Relaxed structures from a DFT study of interstitial H near the interface of HfO2 on Si(001)

They can include metastable forms and reference structures, such as a clean host or a free molecule. Learned potentials proposed many of the starting structures, and made any amorphous part.

A periodic cell (H9Hf78O180Si208, charge -1), relaxed in HSE06:
475
Lattice="10.8885 10.8885 0 -10.8885 10.8885 0 -0.3885 -0.5417 31.6355" pbc="T T T"
O 6.507 9.591 -0.002
O 1.347 9.358 0.183
O 1.348 20.248 0.184
O 1.188 4.141 0.314
O 1.188 15.031 0.315
Si -3.24 8.401 0.403
Si 7.648 8.401 0.407
Si 0.173 10.482 0.403
Si 0.172 21.369 0.403
Si -5.497 10.737 0.46
Si 5.395 10.74 0.462
Si 2.405 3.073 0.561
Si 2.405 13.962 0.564
Si -0.019 5.19 0.662
Si 2.407 8.231 0.711
Si -5.047 15.859 0.738
Si 5.843 15.859 0.738
Si -0.019 16.08 0.662
Si 2.406 19.118 0.711
Si -3.435 14.075 0.775
Si 7.454 14.074 0.777
Si 1.236 1.314 1.688
Si -1.547 9.486 1.706
Si 9.342 9.486 1.708
Si 1.237 12.203 1.69
Si -1.577 4.038 1.949
Si 3.981 4.103 1.937
Si -4.186 6.802 1.9
Si 6.7 6.802 1.902
Si -6.947 9.517 1.89
Si 3.943 9.518 1.889
Si -4.338 12.236 1.885
Si 6.551 12.236 1.89
Si -1.578 14.927 1.948
Si 3.982 14.992 1.938
Si 1.146 6.752 1.974
Si 1.145 17.641 1.975
Si -2.858 10.873 3.133
Si 8.031 10.872 3.136
Si -0.154 2.607 3.159
Si -5.599 8.131 3.237
Si 5.288 8.13 3.239
Si -0.252 8.157 3.213
Si -8.334 10.91 3.188
Si 2.555 10.91 3.189
Si -0.155 13.496 3.159
Si -0.252 19.046 3.214
Si 2.593 5.445 3.279
Si -2.837 5.482 3.308
Si -5.667 13.556 3.305
Si 5.221 13.557 3.308
Si 2.593 16.334 3.279
Si -2.838 16.37 3.309
Si 1.199 4.019 4.536
Si -4.216 9.518 4.534
Si 1.162 9.527 4.527
Si 6.673 9.517 4.537
Si 1.198 14.909 4.536
Si 1.163 20.417 4.527
Si 3.916 6.81 4.63
Si -7.014 12.211 4.64
Si -1.524 12.197 4.556
Si 3.874 12.211 4.642
Si 9.367 12.197 4.557
Si -4.257 14.961 4.586
Si 6.633 14.962 4.586
Si 3.917 17.701 4.628
Si -1.503 6.812 4.665
Si -1.503 17.7 4.665
Si -0.127 5.4 5.933
Si 2.521 8.171 5.927
Si -5.594 10.848 5.924
Si 5.295 10.848 5.925
Si -0.183 10.853 5.935
Si 10.707 10.854 5.936
Si -2.883 13.581 5.914
Si 8.008 13.582 5.914
Si -0.127 16.29 5.933
Si 2.522 19.062 5.926
Si 2.525 2.701 5.965
Si 5.27 5.421 5.962
Si -2.901 8.174 5.955
Si 7.988 8.173 5.958
Si 2.524 13.59 5.965
Si 5.271 16.312 5.959
Si 1.165 1.335 7.297
Si -1.517 4.054 7.271
Si 3.901 4.059 7.318
Si -4.256 6.8 7.294
Si 1.204 6.775 7.308
Si 6.633 6.798 7.296
Si -6.977 9.504 7.276
Si -1.537 9.509 7.319
Si 3.912 9.502 7.276
Si 9.354 9.509 7.32
Si -4.249 12.222 7.289
Si 1.162 12.224 7.296
Si 6.643 12.223 7.288
Si -1.52 14.943 7.269
Si 3.902 14.95 7.314
Si 1.205 17.666 7.306
Si -2.875 5.431 8.613
Si -5.636 8.139 8.647
Si 5.252 8.136 8.649
Si -8.337 10.867 8.624
Si 2.55 10.867 8.62
Si -2.877 16.316 8.616
Si -0.179 2.703 8.653
Si 2.554 5.421 8.691
Si -0.18 8.13 8.661
Si -2.903 10.866 8.677
Si 7.99 10.868 8.677
Si -5.616 13.575 8.661
Si -0.184 13.591 8.653
Si 5.276 13.58 8.655
Si 2.557 16.313 8.686
Si -0.176 19.02 8.663
Si -1.529 1.354 10.017
Si 1.177 4.045 10.035
Si -4.232 4.085 9.97
Si -6.958 6.78 10.037
Si -1.538 6.758 10.018
Si 3.93 6.777 10.04
Si -9.679 9.505 9.987
Si -4.294 9.497 10.018
Si 1.207 9.504 9.981
Si 6.6 9.495 10.014
Si -7.006 12.214 10.009
Si -1.539 12.244 10.016
Si 3.886 12.216 9.998
Si 1.176 14.937 10.026
Si -4.237 14.972 9.973
Si -1.535 17.647 10.016
Si -0.133 -0.005 11.34
Si -2.875 2.756 11.343
Si 7.943 8.092 11.35
Si -0.142 10.881 11.329
Si -2.891 13.635 11.349
Si 2.536 2.675 11.398
Si -5.587 5.398 11.373
Si -0.173 5.413 11.4
Si 5.295 5.391 11.379
Si -2.95 8.092 11.351
Si -8.331 8.153 11.364
Si 2.551 8.153 11.359
Si -5.67 10.854 11.382
Si 5.224 10.86 11.368
Si 2.538 13.566 11.382
Si -0.171 16.299 11.397
Si -1.547 9.497 12.576
Si 9.351 9.491 12.579
Si -4.335 12.322 12.635
Si 6.581 12.315 12.614
Si 3.926 4.028 12.726
Si 1.236 6.767 12.716
Si 3.932 14.916 12.708
Si 1.237 17.656 12.714
Si 1.186 1.324 12.8
Si -1.523 4.058 12.788
Si -4.268 6.732 12.796
Si 6.621 6.731 12.787
Si -7.019 9.49 12.786
Si 3.874 9.495 12.765
Si 1.185 12.215 12.775
Si -1.532 14.948 12.777
Si -2.918 10.934 13.799
Si 7.988 10.935 13.801
Si -0.209 8.15 13.937
Si -0.203 19.032 13.948
Si 2.628 5.41 14.09
Si -5.676 8.086 14.129
Si 5.211 8.095 14.108
Si 5.265 13.58 14.115
Si 2.64 16.294 14.079
Si -0.126 2.74 14.175
Si -2.893 5.375 14.191
Si -8.353 10.856 14.201
Si 2.533 10.863 14.172
Si -5.653 13.573 14.155
Si -0.138 13.613 14.151
Si -2.902 16.253 14.184
Si -4.231 9.603 15.147
Si 6.668 9.593 15.127
Si -1.642 1.32 15.29
Si -1.662 12.215 15.284
Si -1.43 6.78 15.395
Si -9.784 9.417 15.421
Si 1.108 9.425 15.4
Si -1.431 17.646 15.383
Si 1.319 4.083 15.526
Si 3.956 12.189 15.539
Si 1.299 14.977 15.495
Si -4.299 4.023 15.576
Si -6.973 6.716 15.614
Si 3.921 6.737 15.587
Si -6.986 12.203 15.597
Si -4.312 14.926 15.578
Si 8.094 8.331 16.404
Si -2.788 8.359 16.42
Si -0.57 10.606 16.538
Si 1.986 7.626 16.612
Si 10.302 10.584 16.559
Si 1.972 18.495 16.63
Si 0.338 5.874 16.68
Si -5.362 10.893 16.74
Si 5.543 10.867 16.729
Si 0.32 16.745 16.697
Si -3.227 13.196 16.754
Si 7.671 13.175 16.752
Si 2.906 13.85 16.868
Si 2.745 2.842 17.003
H 1.379 1.753 17.083
Si 5.085 5.19 17.053
Si 5.14 16.086 17.084
O -1.719 9.499 17.184
O 9.147 9.461 17.175
O 6.962 7.631 17.289
O -3.903 7.676 17.34
O -4.264 12.01 17.289
O 6.619 12 17.288
O 3.965 4.039 17.367
O 4.027 14.902 17.539
H -2.532 2.834 17.947
O 4.994 9.897 17.949
H -2.521 13.727 17.946
O -0.379 0.353 18.05
H 2.191 8.063 18.011
O -5.883 9.927 17.98
O -0.286 11.304 18.002
H 2.179 18.913 18.034
O -0.015 5.446 18.197
O -0.039 16.291 18.203
O 2.343 13.207 18.258
O -5.15 5.745 18.505
O 5.671 5.747 18.491
O -8.187 13.389 18.642
Hf 5.96 7.947 18.998
Hf -4.912 8.004 19.045
Hf 1.054 1.427 19.265
Hf -1.645 10.229 19.291
Hf 9.202 10.204 19.313
O 7.699 8.928 19.39
O -3.161 8.987 19.429
Hf 1.004 12.279 19.448
O -9.177 10.349 19.473
O 1.685 10.295 19.538
O -6.98 7.884 19.57
O 3.903 7.893 19.576
O -0.269 2.833 19.729
Hf -7.203 10 19.719
Hf 3.692 9.995 19.705
O -0.311 13.715 19.781
O -2.323 17.002 19.842
Hf -0.744 4.846 19.932
O -2.277 6.149 19.865
O -2.783 11.771 19.896
O 8.069 11.769 19.86
O 4.326 11.958 19.937
O -4.905 13.898 20.034
O 5.973 13.896 20.038
Hf -0.777 15.73 19.957
O -6.523 11.904 20.102
Hf -6.929 14.047 20.237
Hf 3.943 14.065 20.206
O -0.768 8.747 20.294
O -0.789 19.613 20.314
Hf -4.044 4.948 20.435
O 2.507 4.592 20.537
O 2.488 15.459 20.482
Hf -4.065 15.806 20.454
O -2.362 3.758 20.586
O -5.393 9.669 20.638
O 5.491 9.741 20.628
O -0.386 0.373 20.727
O -4.35 7.098 20.721
O 6.502 7.09 20.715
O -2.371 14.649 20.677
O -0.384 11.26 20.769
Hf -4.606 11.7 20.834
Hf 6.248 11.8 20.764
O 4.823 15.943 21.042
O 2.053 1.956 21.073
O 4.832 5.057 21.087
Hf 3.343 6.602 21.14
O 2.095 12.875 21.052
Hf 3.327 17.505 21.128
Hf -2.534 18.709 21.148
Hf -2.488 7.832 21.156
Hf -1.641 1.997 21.318
Hf -10.051 9.607 21.449
Hf -1.671 12.886 21.386
O 0.334 5.262 21.538
Hf 0.862 9.575 21.471
O 0.343 16.159 21.534
O 1.519 7.641 21.579
O -7.971 10.041 21.622
O 2.947 10.084 21.632
O 1.513 18.538 21.562
O 7.643 9.868 21.871
O -3.313 9.952 21.917
O -3.57 12.809 22.215
O 7.355 12.817 22.159
O 4.045 13.779 22.233
Hf 1.661 3.784 22.27
O -6.462 7.645 22.324
O 4.424 7.68 22.324
O -6.861 13.768 22.288
Hf 1.662 14.7 22.277
O -1.746 6.352 22.428
O -1.746 17.248 22.416
O -0.234 2.813 22.546
O -3.972 4.945 22.478
O -3.982 15.81 22.511
O 5.261 11.383 22.639
O -0.21 13.704 22.557
Hf 5.7 9.114 22.74
O -5.651 11.33 22.685
Hf -7.712 11.766 22.691
Hf 3.215 11.768 22.727
O -0.721 8.732 22.827
Hf -5.203 9.095 22.776
O 3.047 5.451 22.95
O 3.04 16.32 22.927
O -0.676 19.634 22.866
Hf 0.163 6.758 22.991
Hf 0.165 17.665 22.984
O -3.468 7.969 23.222
O 7.406 7.952 23.231
Hf -5.878 15.417 23.235
Hf 5.031 15.422 23.208
O -9.817 10.646 23.25
O 1.079 10.62 23.275
O -1.624 11.638 23.388
O 9.226 11.636 23.401
O 2.032 2.242 23.684
Hf 8.626 9.74 23.702
Hf -2.274 9.76 23.709
O 2.047 13.142 23.667
Hf -3.044 6.01 24.016
Hf -3.051 16.896 24.014
Hf 0.203 1.476 24.079
O 0.866 5.045 24.061
Hf -4.149 12.37 24.109
Hf 0.224 12.361 24.083
Hf 6.813 12.38 24.068
O 0.869 15.934 24.053
O 1.63 7.733 24.345
O 1.644 18.607 24.344
O 6.677 10.36 24.416
O -4.923 14.134 24.447
O 6.012 14.132 24.36
O -5.139 5.987 24.511
O 5.736 5.992 24.522
O -4.213 10.347 24.474
O -7.586 10.612 24.475
O 3.323 10.644 24.48
O -0.949 6.65 24.839
O -5.915 8.567 24.76
O 4.98 8.59 24.756
O -0.952 17.538 24.835
Hf 2.613 5.998 24.944
Hf 2.618 16.871 24.938
O 3.661 4.253 25.096
O 3.686 15.127 25.084
O -2.337 4.423 25.22
Hf -9.226 9.584 25.233
Hf 1.674 9.588 25.244
O -2.338 15.308 25.219
O 0.244 2.854 25.539
O 0.252 13.744 25.539
O -5.78 12.212 25.602
O 5.147 12.24 25.593
O -2.009 9.612 25.697
O 8.861 9.606 25.699
Hf -0.369 4.799 25.765
O -3.228 7.051 25.837
O -10.154 11.289 25.785
O 0.753 11.296 25.795
O -2.904 12.4 25.758
O 8 12.4 25.765
Hf -0.371 15.689 25.76
O -3.234 17.931 25.841
Hf -6.104 10.26 25.881
Hf 4.813 10.284 25.873
Hf -5.203 7.239 26.108
Hf 5.68 7.257 26.099
Hf -6.5 13.89 26.393
Hf 4.379 13.879 26.411
O 1.412 5.652 26.547
O -7.224 6.812 26.489
O 3.659 6.831 26.493
O 1.417 16.533 26.539
Hf -1.46 7.772 26.559
Hf -1.469 18.658 26.559
O 0.359 8.72 26.724
O 0.348 19.603 26.725
O -7.832 9.475 26.771
O 3.079 9.495 26.765
Hf -3.086 14.174 26.846
Hf -3.082 3.283 26.851
O -4.946 4.169 26.901
O -4.946 15.067 26.916
O 6.238 9.198 27.046
O -4.665 9.173 27.054
O 2.52 2.688 27.344
Hf -2.865 10.75 27.297
Hf 8.028 10.754 27.301
Hf 0.494 1.821 27.351
O -1.103 3.384 27.359
Hf 0.488 12.713 27.356
O 2.515 13.581 27.352
O -1.107 14.269 27.355
O -0.982 5.991 27.512
O -0.982 16.875 27.506
O -1.049 0.487 27.861
O -6.38 11.189 27.941
O 4.515 11.211 27.936
O -1.054 11.377 27.857
O -3.769 12.582 28.02
O 7.126 12.586 28.027
Hf 2.329 6.642 28.11
O -4.775 6.72 28.127
O 6.113 6.732 28.125
Hf 2.328 17.53 28.105
O -1.97 8.898 28.204
O 8.91 8.894 28.209
O -9.443 11.096 28.548
O 1.447 11.102 28.549
O -3.059 4.321 28.739
O 3.68 5.276 28.687
Hf -0.058 9.719 28.682
O -3.054 15.213 28.739
O 3.676 16.163 28.689
Hf -0.061 20.602 28.681
Hf -7.763 9.912 28.769
Hf 3.134 9.921 28.76
O -6.148 13.826 28.779
O 4.742 13.829 28.778
Hf -5.032 4.87 28.89
Hf -5.03 15.769 28.89
Hf -0.79 4.619 29.02
O -9.234 8.441 28.979
O 1.664 8.449 28.975
Hf -0.8 15.508 29.018
O 0.541 2.968 29.084
O 0.533 13.859 29.089
Hf 2.515 3.605 29.162
O 1.21 5.349 29.188
Hf -4.513 8.479 29.175
Hf 6.391 8.485 29.175
O -3.932 10.436 29.172
O 6.961 10.443 29.179
Hf 2.505 14.5 29.169
O 1.206 16.24 29.183
O -6.483 8.477 29.286
O 4.42 8.497 29.284
Hf -5.239 12.039 29.269
Hf 5.657 12.043 29.276
O -3.395 7.383 30.513
O 7.493 7.382 30.517
O -0.654 10.229 30.519
O 10.231 10.225 30.52
O -6.393 10.908 30.691
O 4.502 10.917 30.695
O -5.502 4.841 30.813
O -8.122 13.326 30.763
O 2.766 13.329 30.765
O -5.504 15.732 30.813
O -1.104 5.099 30.92
H -3.606 13.188 30.936
H 7.28 13.185 30.938
O -1.103 15.99 30.919
H 2.668 7.012 31.192
H 2.667 17.898 31.193
O -4.773 9.046 31.63
